Relaxed surfaces of TiRu5V2Ge2 (R-3m)

Miller indices refer to the conventional cell with roughly a = 4.2 Å, c = 26.1 Å. A slab's termination, or an adsorbate's site, needn't be the most stable one. Unless it was free, the lattice is the bulk crystal's, which may come from another functional.

A (0001) slab (4 Ge, 10 Ru, 2 Ti and 4 V atoms), relaxed in RPBE with the first 12 atoms held:
20
Lattice="4.2796 0 0 0 7.4305 0 0 0 22.643" pbc="T T F"
Ru 2.14 3.7 6.43
Ru 0 7.415 6.43
V 0 2.449 7.081
V 2.14 6.164 7.081
Ru 2.14 1.216 7.93
Ru 0 4.931 7.93
V 2.14 3.69 8.69
V 0 7.405 8.69
Ru 0 2.451 9.633
Ru 2.14 6.166 9.633
Ge 2.14 1.214 10.506
Ge 0 4.929 10.506
Ru 2.14 3.689 11.295
Ru 0 7.405 11.295
Ti 0 2.451 12.478
Ti 2.14 6.167 12.478
Ru 2.14 1.213 13.042
Ru 0 4.928 13.042
Ge 2.14 3.689 13.893
Ge 0 7.404 13.893

A (0001) slab (4 Ge, 10 Ru, 2 Ti and 4 V atoms), relaxed in RPBE with the first 12 atoms held:
20
Lattice="4.2796 0 0 0 7.4305 0 0 0 22.643" pbc="T T F"
Ge 2.14 3.69 6.203
Ge 0 7.405 6.203
Ru 2.14 1.213 7.067
Ru 0 4.929 7.067
Ti 0 2.452 7.635
Ti 2.14 6.167 7.635
Ru 2.14 3.69 8.781
Ru 0 7.406 8.781
Ge 2.14 1.214 9.637
Ge 0 4.929 9.637
Ru 0 2.451 10.51
Ru 2.14 6.166 10.51
V 2.14 3.686 11.362
V 0 7.401 11.362
Ru 2.14 1.213 12.195
Ru 0 4.928 12.195
V 0 2.447 13.035
V 2.14 6.162 13.035
Ru 2.14 3.696 13.662
Ru 0 7.412 13.662

A (0001) slab with N added as an adsorbate (8 Ge, 1 N, 20 Ru, 4 Ti and 8 V atoms), relaxed in RPBE with the first 24 atoms held:
41
Lattice="-8.5591 0 0 -4.2796 -7.4305 0 0 0 22.643" pbc="T T F"
Ge -10.699 -3.741 6.203
Ge -6.419 -3.741 6.203
Ge -8.559 -0.025 6.203
Ge -4.28 -0.025 6.203
Ru -10.699 -6.217 7.067
Ru -6.419 -6.217 7.067
Ru -8.559 -2.502 7.067
Ru -4.28 -2.502 7.067
Ti -8.559 -4.979 7.635
Ti -4.28 -4.979 7.635
Ti -6.419 -1.263 7.635
Ti -2.14 -1.263 7.635
Ru -10.699 -3.74 8.781
Ru -6.419 -3.74 8.781
Ru -8.559 -0.025 8.781
Ru -4.28 -0.025 8.781
Ge -10.699 -6.217 9.637
Ge -6.419 -6.217 9.637
Ge -8.559 -2.502 9.637
Ge -4.28 -2.502 9.637
Ru -8.559 -4.98 10.51
Ru -4.28 -4.98 10.51
Ru -6.419 -1.264 10.51
Ru -2.14 -1.264 10.51
V -10.699 -3.799 11.346
V -6.419 -3.789 11.345
V -8.547 -0.065 11.396
V -4.291 -0.065 11.396
Ru -10.699 -6.222 12.1
Ru -6.419 -6.3 12.216
Ru -8.595 -2.447 12.241
Ru -4.244 -2.447 12.241
V -2.14 -1.271 13.025
V -8.561 -5.01 13.053
V -4.278 -5.01 13.053
V -6.419 -1.484 13.08
Ru -6.419 -3.906 13.685
Ru -10.699 -3.721 13.678
Ru -12.568 -7.161 13.789
Ru -8.83 -7.161 13.789
N -6.419 -0.245 14.409

A (0001) slab (8 Ge, 20 Ru, 4 Ti and 8 V atoms), relaxed in RPBE with the first 24 atoms held:
40
Lattice="-8.5591 0 0 -4.2796 -7.4305 0 0 0 22.643" pbc="T T F"
Ge -10.699 -3.741 6.203
Ge -6.419 -3.741 6.203
Ge -8.559 -0.025 6.203
Ge -4.28 -0.025 6.203
Ru -10.699 -6.217 7.067
Ru -6.419 -6.217 7.067
Ru -8.559 -2.502 7.067
Ru -4.28 -2.502 7.067
Ti -8.559 -4.979 7.635
Ti -4.28 -4.979 7.635
Ti -6.419 -1.263 7.635
Ti -2.14 -1.263 7.635
Ru -10.699 -3.74 8.781
Ru -6.419 -3.74 8.781
Ru -8.559 -0.025 8.781
Ru -4.28 -0.025 8.781
Ge -10.699 -6.217 9.637
Ge -6.419 -6.217 9.637
Ge -8.559 -2.502 9.637
Ge -4.28 -2.502 9.637
Ru -8.559 -4.98 10.51
Ru -4.28 -4.98 10.51
Ru -6.419 -1.264 10.51
Ru -2.14 -1.264 10.51
V -8.559 -0.027 11.32
V -10.702 -3.739 11.395
V -6.417 -3.739 11.395
V -4.28 -0.029 11.393
Ru -4.28 -2.504 12.058
Ru -10.588 -6.152 12.305
Ru -6.531 -6.152 12.305
Ru -8.559 -2.631 12.304
V -8.559 -4.98 13.02
V -4.28 -5.026 13.008
V -6.46 -1.241 13.007
V -2.099 -1.241 13.007
Ru -8.559 -0.022 13.613
Ru -6.041 -3.518 13.764
Ru -2.518 -3.518 13.764
Ru -4.28 -0.465 13.761
